Relaxed structures: amorphous SiO2/HfO2 with an oxide layer of 75% Sn and 25% Po

Each slab has the added oxide between SiO2 below and HfO2 above. Learned potentials melted, quenched and relaxed it. DFT then relaxed only its middle, for up to 12 steps.

A slab (Hf24O112Po2Si24Sn6), relaxed in r2SCAN:
168
Lattice="10.5 0 0 0 10.5 0 0 0 30" pbc="T T F"
O 8.393 4.509 5.438
O 8.244 7.063 5.428
O 7.973 9.884 5.512
O 0.347 5.81 5.649
O 7.394 2.097 5.78
O 5.726 4.216 5.913
O 3.001 4.612 5.942
Si 9.213 5.822 5.964
O 9.852 1.128 6.116
Si 7.237 3.66 6.216
Si 8.248 0.815 6.288
Si 8.273 8.459 6.269
O 0.649 3.451 6.359
O 4.195 2.248 6.549
Si 1.443 4.853 6.452
Si 4.308 3.884 6.636
O 9.821 8.393 6.706
Si 0.405 1.994 6.996
O 1.873 1.411 7.247
O 1.326 9.439 7.516
Si 3.43 1.327 7.636
O 9.158 5.789 7.591
O 7.431 8.527 7.684
O 3.8 10.243 7.741
O 7.784 0.582 7.842
O 7.485 3.846 7.829
O 1.698 5.361 7.983
Si 0.031 8.687 8.108
O 4.382 4.26 8.24
O 3.086 7.684 8.303
O 10.147 2.132 8.392
Si 2.68 9.255 8.364
Si 8.338 4.94 8.687
Si 7.905 9.722 8.723
Si 1.965 6.646 8.922
O 0.535 7.417 8.979
O 3.798 1.893 9.108
O 9.495 9.501 9.053
O 7.295 5.886 9.469
Si 4.428 3.3 9.559
O 9.313 4.208 9.74
Si 9.937 2.718 9.862
O 2.42 9.69 9.897
O 7.16 9.867 10.146
O 5.876 3.17 10.364
O 2.272 6.267 10.442
O 5.631 7.829 10.554
O 8.954 1.725 10.681
O 0.844 2.769 10.68
Si 6.635 6.536 10.766
O 3.74 3.952 10.916
Si 6.758 8.803 11.282
Si 2.454 9.715 11.503
Si 5.221 4.015 11.646
O 7.749 7.5 11.553
O 5.861 5.482 11.672
Si 1.585 6.718 11.848
O 10.491 6.496 11.92
O 1.718 0.578 11.963
Si 1.147 2.073 12.115
O 1.883 8.315 12.071
O 3.961 9.924 12.063
Si 8.853 1.527 12.287
O 8.538 0.02 12.686
O 7.757 2.61 12.79
O 6.316 9.37 12.752
O 10.275 1.919 12.952
O 2.094 3.01 13.041
O 2.274 5.76 12.978
O 5.294 3.506 13.195
Si 4.789 9.395 13.335
O 7.785 5.261 13.548
Sn 9.52 6.216 13.625
Si 1.709 4.456 13.786
O 0.107 4.541 13.909
O 9.481 8.274 13.909
O 4.312 8.001 13.964
Po 6.997 3.595 14.323
Sn 8.168 9.783 14.483
O 4.607 10.381 14.662
O 1.751 9.689 14.752
O 7.122 0.917 15.185
O 2.483 4.315 15.196
Po 2.661 1.41 15.362
Sn 0.352 8.401 15.541
O 10.024 6.525 15.61
Sn 3.373 8.744 15.585
O 6.832 8.774 15.621
O 2.119 7.233 15.764
O 9.49 9.837 16.027
O 7.531 5.73 16.344
O 4.495 2.056 16.42
O 1.248 2.21 16.446
O 4.669 5.94 16.384
Hf 5.879 0.082 16.538
Sn 6.197 7.139 16.746
Hf 2.773 5.559 16.758
O 2.92 10.487 16.877
O 4.786 8.71 17.007
Hf 9.262 5.719 17.381
O 0.82 8.784 17.551
O 0.871 5.862 17.787
O 7.469 10.472 17.819
O 9.572 3.729 17.898
O 9.065 7.67 18.051
Hf 9.334 9.73 18.138
O 2.712 3.914 18.214
O 0.015 0.842 18.359
Sn 4.112 2.281 18.406
Hf 0.778 2.735 18.36
O 5.213 0.627 18.51
O 3.22 6.519 18.608
O 6.39 7.635 18.713
Hf 1.801 10.233 18.69
O 8.023 5.424 19.112
O 2.412 1.563 19.163
Hf 1.247 7.237 19.24
O 2.847 8.806 19.494
O 7.444 2.186 19.744
Hf 4.62 7.925 19.747
Hf 6.774 0.334 19.819
Hf 8.663 3.664 19.855
O 4.707 3.238 19.97
Hf 8.266 7.308 19.965
O 0.384 9.31 20.016
O 8.296 9.517 19.991
Hf 3.404 4.921 20.063
O 0.04 2.859 20.247
O 10.138 6.353 20.186
O 4.924 6.081 20.423
O 5.526 9.441 20.722
O 2.006 6.221 20.835
O 7.059 6.913 21.464
O 9.326 7.941 21.741
O 8.86 3.918 21.833
O 3.721 4.309 21.963
Hf 10.146 9.84 22.038
O 3.738 0.93 22.123
O 6.352 0.928 22.073
O 9.059 1.032 22.101
O 6.249 4.375 22.082
O 3.788 7.779 22.088
O 0.967 4.402 22.306
Hf 0.297 6.399 22.289
Hf 5.228 2.656 22.459
Hf 5.334 6.19 22.489
O 1.039 0.743 22.631
Hf 10.396 2.6 22.566
O 1.06 8.347 22.836
Hf 5.135 9.869 22.802
Hf 7.91 7.611 23.161
O 5.934 8.138 23.291
Hf 7.821 4.303 23.484
O 9.213 6.035 23.497
Hf 7.689 0.99 23.637
Hf 2.514 4.405 23.609
O 8.649 9.511 23.599
Hf 2.755 7.752 23.746
Hf 2.614 1.126 23.77
O 3.861 2.726 23.999
O 6.582 2.742 23.967
O 3.94 6.018 24.008
O 6.783 5.977 23.986
O 9.057 2.659 24.119
O 1.485 6.161 24.05
O 1.384 2.735 24.171
O 3.315 9.707 24.194
O 6.072 0.046 24.377

A slab (Hf24O112Po2Si24Sn6), relaxed in r2SCAN:
168
Lattice="10.5 0 0 0 10.5 0 0 0 29" pbc="T T F"
O 4.413 2.258 5.009
O 3.94 5.146 5.059
O 2.058 3.404 5.198
O 4.41 7.723 5.313
O 5.436 10.142 5.4
O 2.868 0.084 5.47
Si 3.628 3.621 5.543
O 1.858 6.798 5.468
O 9.622 7.086 5.517
O 0.536 1.276 5.706
O 7.02 7.79 5.675
Si 4.308 0.776 5.757
Si 3.434 6.524 5.795
O 0.703 9.109 5.887
O 10.113 3.799 6.038
Si 5.616 8.594 5.964
Si 0.883 2.815 6.127
O 7.891 5.193 6.147
Si 0.564 7.515 6.145
Si 1.424 10.497 6.206
Si 8.194 6.815 6.268
Si 8.693 3.921 6.812
O 8.135 2.381 6.859
O 3.928 3.719 7.132
O 4.317 1.161 7.349
O 3.536 6.479 7.405
O 1.507 2.741 7.643
O 5.439 8.671 7.581
O 0.491 7.145 7.741
O 1.609 0.13 7.828
O 8.406 7.182 7.849
O 6.822 0.281 7.877
Si 7.302 1.797 8.143
Si 4.563 2.6 8.086
O 6.127 2.892 8.184
O 8.848 4.271 8.372
Si 1.221 1.483 8.63
Si 6.03 9.64 8.731
Si 9.74 7.282 8.787
O 10.167 1.314 8.993
Si 3.458 6.657 9.001
O 5.025 6.336 9.337
O 3.123 8.174 9.527
O 9.757 8.696 9.53
O 4.101 2.88 9.569
O 6.843 8.512 9.607
O 7.882 1.904 9.701
O 2.411 5.649 9.765
O 4.854 10.147 9.761
O 9.886 6.209 9.946
O 1.993 1.612 10.067
Sn 8.39 5.03 10.09
Si 6.022 7.233 10.261
Si 9.295 1.34 10.353
Si 3.971 9.036 10.65
Si 3.165 2.446 10.803
O 6.989 6.098 10.839
Si 9.788 9.018 11.128
O 9.046 10.469 11.11
Si 2.021 5.239 11.311
O 5.007 7.948 11.28
O 10.08 2.272 11.41
O 2.824 3.827 11.573
O 0.5 4.714 11.646
O 0.765 9.007 11.669
O 4.192 1.707 11.835
O 8.432 4.118 11.817
O 3.217 9.546 11.958
Po 5.836 2.906 12.108
O 8.89 8.041 12.063
Si 9.949 3.646 12.238
O 2.423 6.42 12.302
O 7.07 1.476 12.748
Sn 2.067 8.259 12.979
O 6.585 7.714 13.164
Si 8.079 8.251 13.434
O 10.056 3.466 13.827
O 8.047 9.856 13.847
O 5.376 3.412 13.9
O 5.374 10.226 13.856
Si 6.82 0.408 13.981
O 0.673 8.151 14.336
Sn 5.355 8.36 14.513
O 8.516 7.395 14.726
O 3.407 8.099 14.683
O 6.769 1.215 15.435
Sn 9.358 4.069 15.53
O 7.451 4.051 15.773
O 2.145 5.738 15.802
O 5.515 6.798 15.813
Hf 5.713 3.005 15.881
O 3.724 3.137 16.006
Sn 0.695 7.23 16.033
O 6.63 9.091 16.133
O 9.717 5.865 16.324
Sn 3.681 6.872 16.622
Hf 7.954 7.544 16.615
O 0.203 3.488 16.865
O 9.743 8.538 16.856
Hf 2.339 3.998 17.078
Hf 6.647 0.132 17.429
O 2.01 7.799 17.485
O 5.731 1.975 17.627
O 3.988 5.15 17.689
O 8.445 0.859 18.024
O 1.002 0.495 18.147
O 8.248 6.285 18.197
O 1.198 5.469 18.409
O 4.776 7.404 18.397
Hf 9.916 9.95 18.393
O 4.837 10.317 18.378
Hf 9.775 4.724 18.57
O 7.649 8.878 18.555
O 2.728 2.828 18.712
O 8.081 3.637 18.689
Hf 4.717 1.874 19.498
Hf 4.803 5.504 19.526
Hf 1.399 7.106 19.625
O 10.206 8.373 19.593
Hf 1.337 1.709 19.674
Hf 8.387 2.071 19.746
O 10.336 3.118 19.686
O 5.332 3.681 19.689
Hf 8.295 7.385 19.825
Po 4.603 8.858 19.801
O 2.661 8.688 19.906
O 9.93 0.645 20.236
O 6.547 1.046 20.172
O 9.907 5.991 20.242
O 3.108 0.853 20.327
O 3.032 5.972 20.312
O 6.531 6.335 20.293
O 1.261 2.084 21.916
O 4.763 2.082 21.913
O 8.263 2.082 21.914
O 1.262 7.335 21.923
O 4.761 7.332 21.918
O 8.267 7.331 21.921
O 1.264 4.808 22.116
O 4.763 4.808 22.114
O 8.266 4.806 22.113
O 1.264 10.057 22.113
O 4.765 10.056 22.11
O 8.268 10.055 22.113
Hf 3.014 0.671 22.398
Hf 6.517 0.669 22.398
Hf 10.015 0.671 22.4
Hf 3.014 5.923 22.406
Hf 6.515 5.92 22.404
Hf 10.014 5.922 22.407
Hf 1.263 3.335 23.502
Hf 4.763 3.332 23.499
Hf 8.264 3.332 23.5
Hf 1.264 8.587 23.506
Hf 4.765 8.585 23.502
Hf 8.266 8.584 23.504
O 3.016 2.04 23.869
O 6.514 2.04 23.867
O 10.011 2.039 23.872
O 3.013 4.481 23.929
O 6.514 4.481 23.927
O 10.014 4.48 23.93
O 3.02 7.291 23.878
O 6.512 7.292 23.873
O 10.012 7.289 23.882
O 3.014 9.733 23.926
O 6.516 9.733 23.925
O 10.017 9.731 23.929

A slab (Hf24O112Po2Si24Sn6), relaxed in r2SCAN:
168
Lattice="10.5 0 0 0 10.5 0 0 0 30" pbc="T T F"
O 0.461 9.756 5.457
O 0.655 1.933 5.562
O 9.621 7.134 5.652
O 3.019 0.403 5.889
O 9.746 4.379 5.956
Si 1.363 0.512 6.066
O 8.379 9.39 6.14
Si 9.87 8.713 6.15
Si 10.28 2.947 6.547
Si 9.252 5.818 6.6
O 5.738 10.232 6.569
Si 4.124 10.233 6.947
O 7.651 5.815 7.005
O 3.642 8.702 7.007
O 8.962 2.128 7.085
O 4.944 6.432 7.083
Si 7.14 9.61 7.197
O 2.16 6.698 7.546
O 0.056 8.493 7.603
O 1.25 0.537 7.682
Si 3.674 7.267 7.718
Si 6.43 6.566 7.798
O 0.745 3.134 7.862
O 6.796 8.162 7.861
O 10.139 5.967 7.956
Si 0.728 7.141 8.198
O 7.773 0.113 8.31
O 4.055 0.388 8.44
Si 8.644 1.46 8.537
Si 0.999 1.764 8.719
O 10.07 1.321 9.349
O 6.143 5.999 9.319
O 3.961 7.389 9.313
O 2.364 1.88 9.638
O 7.753 2.335 9.632
O 0.893 7.352 9.791
Si 3.382 0.553 9.928
Sn 3.575 4.219 10.116
Si 5.233 6.994 10.22
O 5.916 8.403 10.565
O 1.812 5.024 10.658
O 2.263 10.159 10.749
O 4.795 0.434 10.778
Si 1.246 6.45 11.123
Si 7.983 2.678 11.221
O 8.69 4.124 11.34
O 4.685 6.073 11.397
Si 5.783 9.772 11.406
O 7.339 10.163 11.641
O 10.2 9.872 11.843
O 8.993 1.618 11.885
O 3.706 3.357 11.928
O 10.331 6.138 11.924
Si 1.233 10.45 12.009
O 2.228 7.301 12.092
O 1.133 1.572 12.217
O 6.663 2.558 12.208
Si 8.788 0.078 12.311
Si 9.554 4.864 12.507
O 4.918 9.271 12.705
Sn 3.936 6.904 13.049
O 0.086 3.815 13.224
O 1.909 9.945 13.396
Si 0.992 2.53 13.5
Si 3.653 3.751 13.467
O 6.043 6.82 13.471
Si 6.18 2.233 13.729
O 8.497 5.224 13.682
O 8.597 10.483 13.905
O 5.735 0.656 14.037
O 3.437 5.262 13.959
O 2.422 2.919 14.145
O 5.002 3.19 14.173
Si 4.777 9.651 14.308
O 3.811 8.2 14.522
O 8.716 7.94 14.692
Po 7.337 6.372 14.841
O 0.463 1.696 14.852
O 7.374 2.313 14.871
O 6.003 9.134 15.34
Sn 1.631 10.407 15.271
Hf 7.437 0.174 15.474
O 3.708 10.285 15.557
O 0.55 8.845 15.862
Si 9.542 8.281 16.057
O 6.162 4.496 16.151
O 9.003 1.445 16.731
Hf 0.321 2.619 16.819
Po 4.299 8.391 16.846
O 8.636 9.477 16.8
Sn 7.376 2.933 16.913
O 1.569 0.859 17.036
O 6.288 1.132 16.998
O 9.197 4.001 16.999
O 5.802 5.632 16.978
O 9.42 6.936 16.956
O 1.316 4.088 17.674
O 5.742 9.073 18.009
O 3.093 9.211 18.346
Sn 9.149 0.29 18.429
Hf 9.103 5.58 18.372
O 7.216 4.18 18.604
O 3.839 6.761 18.709
O 0.182 1.787 18.777
O 3.985 4.198 18.791
O 7.635 1.723 18.904
Sn 2.267 5.37 18.94
Hf 5.904 0.406 19.028
O 3.96 1.254 19.023
O 0.502 6.419 19.01
O 7.455 6.664 18.987
Hf 2.036 0.331 19.07
Hf 5.639 5.474 19.083
O 0.161 9.641 19.096
O 7.802 9.822 19.522
O 9.341 4.283 20.076
Hf 3.965 2.871 20.328
Hf 0.541 8.03 20.343
Hf 3.831 8.254 20.3
Hf 7.525 3.058 20.398
Hf 7.243 8.125 20.365
Hf 0.34 2.974 20.453
O 2.068 4.101 20.472
O 5.456 9.436 20.489
O 5.706 4.14 20.624
O 2.175 9.416 20.602
O 5.552 6.88 20.75
O 2.073 1.621 20.755
O 5.79 1.662 20.769
O 2.239 6.872 20.816
O 9.167 7.401 20.818
O 9.183 1.792 20.948
O 0.412 2.839 22.489
O 3.91 2.841 22.486
O 7.411 2.842 22.486
O 0.415 8.092 22.482
O 3.913 8.091 22.484
O 7.415 8.092 22.483
O 0.412 0.312 22.683
O 3.912 0.314 22.679
O 7.414 0.316 22.681
O 0.409 5.564 22.683
O 3.913 5.564 22.682
O 7.41 5.564 22.681
Hf 2.162 1.428 22.97
Hf 5.663 1.428 22.968
Hf 9.164 1.429 22.972
Hf 2.161 6.678 22.966
Hf 5.662 6.679 22.968
Hf 9.16 6.678 22.969
Hf 0.411 4.092 24.073
Hf 3.911 4.091 24.071
Hf 7.409 4.091 24.071
Hf 0.412 9.339 24.07
Hf 3.912 9.342 24.069
Hf 7.413 9.342 24.069
O 2.162 2.796 24.443
O 5.661 2.795 24.441
O 9.163 2.797 24.444
O 2.161 8.046 24.438
O 5.664 8.047 24.439
O 9.162 8.047 24.44
O 2.161 5.237 24.494
O 5.661 5.238 24.495
O 9.158 5.237 24.497
O 2.163 10.487 24.496
O 5.661 10.488 24.493
O 9.161 10.488 24.498

A slab (Hf24O112Po2Si24Sn6), relaxed in r2SCAN:
168
Lattice="10.5 0 0 0 10.5 0 0 0 30" pbc="T T F"
O 3.448 8.718 5.426
O 0.634 7.739 5.581
O 6.03 9.548 5.556
O 8.596 8.468 5.915
O 4.009 0.845 6.022
Si 4.506 9.771 6.137
O 7.993 0.663 6.188
Si 2.166 7.961 6.152
O 9.42 3.087 6.306
Si 7.485 9.611 6.329
O 9.349 5.873 6.398
O 2.666 6.396 6.378
O 3.148 3.468 6.49
Si 9.773 7.464 6.47
O 10.472 0.589 6.572
Si 9.185 1.55 6.866
Si 3.411 1.947 7.085
Si 9.834 4.478 7.111
Si 2.521 4.906 7.086
O 0.948 4.583 7.26
O 1.863 9.152 7.266
Si 1.078 0.036 7.628
O 2.069 1.305 7.743
O 4.611 9.432 7.735
O 7.209 9.273 7.892
O 10.144 7.732 8.047
O 4.399 2.02 8.383
O 3.348 5.159 8.444
O 8.902 1.745 8.466
O 9.188 4.302 8.6
Si 5.838 8.989 8.69
O 0.243 10.16 8.967
O 5.655 7.423 9.078
Si 0.196 8.565 9.338
Si 9.145 2.974 9.535
O 1.686 7.996 9.654
Si 4.165 2.229 9.955
Si 3.044 4.845 9.978
O 6.021 9.925 10.001
O 2.968 3.262 10.217
O 10.487 2.682 10.413
O 5.533 2.911 10.384
O 1.585 5.402 10.377
Si 5.081 6.958 10.57
O 8.029 3.236 10.686
O 4.323 5.533 10.691
O 9.958 8.48 10.774
O 3.82 0.953 10.901
O 3.94 8.054 10.945
Si 2.352 8.192 11.111
Si 6.693 2.759 11.456
Si 6.611 10.162 11.478
O 2.007 9.685 11.606
O 9.855 0.505 11.684
O 6.262 6.946 11.669
O 6.848 1.204 11.841
Si 0.08 1.928 11.858
Si 1.204 5.683 11.928
O 7.899 9.314 11.87
Si 2.756 0.529 12.038
Si 9.503 9.457 12.013
O 10.105 5.559 12.162
O 1.756 7.185 12.23
O 1.635 1.652 12.303
O 5.54 9.541 12.497
O 6.327 3.641 12.747
O 2.095 4.618 12.744
O 9.922 2.769 13.075
O 3.466 0.188 13.488
O 9.946 9.114 13.515
Sn 6.332 7.125 13.618
Po 9.201 4.617 13.72
Si 4.794 9.806 13.881
O 8.201 6.927 14.178
O 4.556 8.164 14.227
Si 5.656 3.921 14.254
O 5.487 5.537 14.327
O 4.17 3.296 14.556
Sn 2.183 4.276 14.646
O 0.208 4.925 14.905
O 5.684 10.442 14.981
O 1.702 8.701 15.147
O 6.885 3.349 15.153
Po 1.335 0.254 15.308
Hf 9.307 8.436 15.383
O 1.855 2.633 15.636
Sn 3.195 7.605 15.743
O 2.79 5.749 15.753
O 7.541 8.827 16.009
O 10.145 10.287 16.373
O 2.791 0.394 16.623
Hf 3.625 2.354 16.728
O 10.05 7.458 16.854
Sn 6.459 10.223 16.858
O 5.378 1.381 16.977
Sn 6.845 2.901 17.108
O 4.917 3.929 17.12
O 4.418 8.157 17.099
O 7.966 1.024 17.387
O 8.482 3.922 17.557
O 2.953 2.901 18.483
Hf 9.738 0.47 18.609
O 0.725 5.745 18.702
O 6.097 9.379 18.656
O 0.131 2.338 18.841
Hf 10.221 7.644 18.811
O 0.781 9.523 18.761
O 5.943 5.862 18.895
O 6.094 2.825 18.969
Hf 9.769 4.301 18.995
Hf 4.83 7.65 19.017
Hf 4.52 4.259 19.168
O 3.454 6.092 19.169
O 8.808 9.109 19.241
O 8.826 6.31 19.461
O 8.377 0.897 20.081
O 3.535 8.511 20.146
O 3.014 0.832 20.232
Hf 1.823 2.383 20.269
O 8.348 3.993 20.406
Sn 1.883 5.754 20.414
Hf 7.186 5.772 20.431
Hf 7.16 9.64 20.367
Hf 1.984 9.689 20.426
Hf 7.124 2.37 20.536
O 3.061 4.069 20.667
O 0.835 7.582 20.728
O 0.509 4.21 20.844
O 6.252 7.722 20.751
O 0.534 0.712 20.9
O 5.978 0.674 20.945
O 5.801 4.231 20.944
O 7.047 2.445 22.539
O 1.798 2.455 22.538
O 1.8 5.943 22.533
O 7.049 5.947 22.536
O 1.8 9.446 22.538
O 7.05 9.441 22.539
O 4.522 2.444 22.732
O 9.77 2.449 22.73
O 4.524 5.944 22.729
O 9.773 5.947 22.726
O 4.524 9.444 22.73
O 9.775 9.45 22.732
Hf 0.388 0.7 23.022
Hf 5.639 0.694 23.023
Hf 0.391 4.198 23.02
Hf 5.639 4.196 23.022
Hf 0.391 7.696 23.017
Hf 5.642 7.694 23.022
Hf 3.054 2.446 24.121
Hf 8.304 2.447 24.122
Hf 3.055 5.944 24.118
Hf 8.307 5.945 24.12
Hf 3.055 9.443 24.12
Hf 8.305 9.444 24.121
O 1.761 0.702 24.491
O 4.201 0.693 24.545
O 7.011 0.695 24.492
O 9.452 0.698 24.547
O 1.762 4.202 24.495
O 4.204 4.195 24.546
O 7.014 4.199 24.492
O 9.455 4.197 24.545
O 1.763 7.695 24.489
O 4.204 7.694 24.546
O 7.014 7.696 24.496
O 9.455 7.695 24.542

A slab (Hf24O112Po2Si24Sn6), relaxed in r2SCAN:
168
Lattice="10.5 0 0 0 10.5 0 0 0 29" pbc="T T F"
O 6.463 9.793 5.126
O 0.962 0.732 5.179
O 8.982 10.395 5.186
O 3.79 0.089 5.407
O 9.45 2.54 5.427
O 8.366 7.775 5.364
O 7.145 3.904 5.507
O 9.337 5.275 5.737
Si 7.912 9.303 5.705
Si 9.97 1.032 5.787
O 4.889 5.607 5.81
O 4.597 8.189 5.854
Si 2.286 0.317 6.043
O 4.737 3.018 6.05
Si 5.062 9.721 5.964
Si 8.681 3.822 6.074
Si 5.747 4.28 6.241
Si 9.066 6.73 6.418
Si 4.341 6.861 6.715
O 0.046 7.358 6.748
O 1.889 9.407 6.755
O 2.49 1.681 6.917
O 2.732 6.909 7.06
Si 3.699 2.698 7.239
Si 1.471 7.931 7.312
O 7.829 9.237 7.338
O 9.979 0.842 7.403
O 5.452 10.163 7.503
O 8.748 3.639 7.694
O 8.011 6.479 7.678
O 3.157 4.156 7.78
O 6.177 4.528 7.792
O 5.326 6.929 8.024
O 0.675 4.201 8.418
Si 6.609 5.971 8.399
Si 6.807 9.943 8.393
O 4.516 2.015 8.458
O 7.657 0.763 8.857
Si 9.307 0.76 8.872
Si 9.762 3.629 8.939
O 1.228 8.136 8.902
Si 2.134 4.189 9.082
O 9.758 2.146 9.602
O 9.813 9.906 9.561
O 6.493 9.045 9.687
O 2.445 2.784 9.828
O 7.139 5.967 9.929
Si 4.006 2.342 9.981
Si 0.163 8.598 10.036
O 9.319 4.646 10.1
O 9.588 7.345 10.178
O 2.11 5.329 10.252
O 4.879 3.594 10.525
Si 8.686 6.074 10.552
O 4.055 1.119 11.014
Si 6.298 8.719 11.261
O 5.484 7.335 11.398
O 0.964 8.981 11.37
Po 6.57 3.72 11.725
Si 2.087 5.355 11.891
O 7.749 8.574 11.97
O 5.559 9.889 12.035
O 8.449 5.812 12.12
Si 4.893 0.799 12.37
O 2.214 3.844 12.449
O 3.304 6.289 12.354
O 9.399 0.214 12.466
O 6.014 1.976 12.581
O 0.747 5.951 12.667
Si 4.876 6.514 12.651
O 1.638 1.336 12.848
O 5.536 5.019 12.884
Sn 0.806 10.085 13.033
O 8.293 3.115 13.084
Si 8.559 9.379 13.105
Si 1.611 2.785 13.528
Hf 9.397 4.848 13.577
O 9.823 8.444 13.601
O 4.096 0.691 13.745
O 5.094 7.441 13.944
O 0.106 3.201 13.977
O 2.088 8.849 14.015
Sn 8.756 1.438 14.175
O 7.671 10.201 14.18
Sn 0.929 7.276 14.339
O 7.816 5.217 14.74
O 2.622 2.908 14.833
O 10.325 0.327 14.912
O 2.593 6.268 15.143
O 10.302 5.85 15.178
Sn 4.009 7.663 15.543
Hf 3.698 1.053 15.628
O 7.917 2.173 15.832
O 4.641 9.546 16.008
Hf 3.302 4.425 16.104
Sn 7.698 4.047 16.224
O 4.657 2.738 16.298
O 4.811 5.881 16.329
O 0.671 8.068 16.295
O 1.987 0.553 16.353
Hf 0.363 10.075 16.733
O 1.586 4.605 17.143
Hf 10.414 6.298 17.217
O 9.101 4.62 17.561
O 6.44 4.248 17.736
O 8.974 7.504 17.671
O 3.763 7.804 17.721
O 9.535 0.53 17.781
O 4.013 0.789 17.849
Sn 5.129 9.534 18.012
O 3.886 4.24 18.199
O 6.488 0.477 18.307
Hf 5.324 2.408 18.341
Hf 5.229 6.078 18.371
O 6.269 7.954 18.38
O 1.224 6.617 18.776
O 1.558 9.64 18.814
O 1.575 2.338 18.964
Po 2.028 4.291 19.197
Hf 8.317 0.875 19.283
Hf 2.65 0.769 19.408
Hf 8.115 4.257 19.411
Hf 8.073 7.603 19.392
Hf 2.544 7.913 19.391
O 6.934 2.566 19.491
O 6.782 5.872 19.611
O 3.876 6.245 19.849
O 4.038 9.518 19.828
O 4.106 2.298 19.913
O 9.351 2.596 19.896
O 9.296 5.968 19.912
O 8.825 9.468 19.892
O 2.794 0.762 21.532
O 8.047 0.767 21.518
O 2.795 4.251 21.539
O 8.048 4.263 21.518
O 2.797 7.749 21.531
O 8.05 7.761 21.515
O 0.072 0.763 21.727
O 5.318 0.763 21.715
O 0.073 4.262 21.73
O 5.32 4.261 21.721
O 0.076 7.764 21.722
O 5.321 7.76 21.712
Hf 4.2 2.511 22.017
Hf 9.457 2.514 22.01
Hf 4.203 6.01 22.017
Hf 9.458 6.014 22.006
Hf 4.205 9.51 22.009
Hf 9.46 9.513 22.007
Hf 1.54 0.759 23.119
Hf 6.788 0.764 23.1
Hf 1.538 4.258 23.123
Hf 6.792 4.264 23.103
Hf 1.54 7.759 23.116
Hf 6.791 7.763 23.098
O 0.388 2.511 23.547
O 2.831 2.504 23.496
O 5.64 2.513 23.537
O 8.079 2.517 23.475
O 0.387 6.014 23.543
O 2.83 6.008 23.491
O 5.64 6.017 23.537
O 8.08 6.017 23.47
O 0.389 9.511 23.544
O 2.832 9.505 23.48
O 5.64 9.513 23.53
O 8.079 9.514 23.468
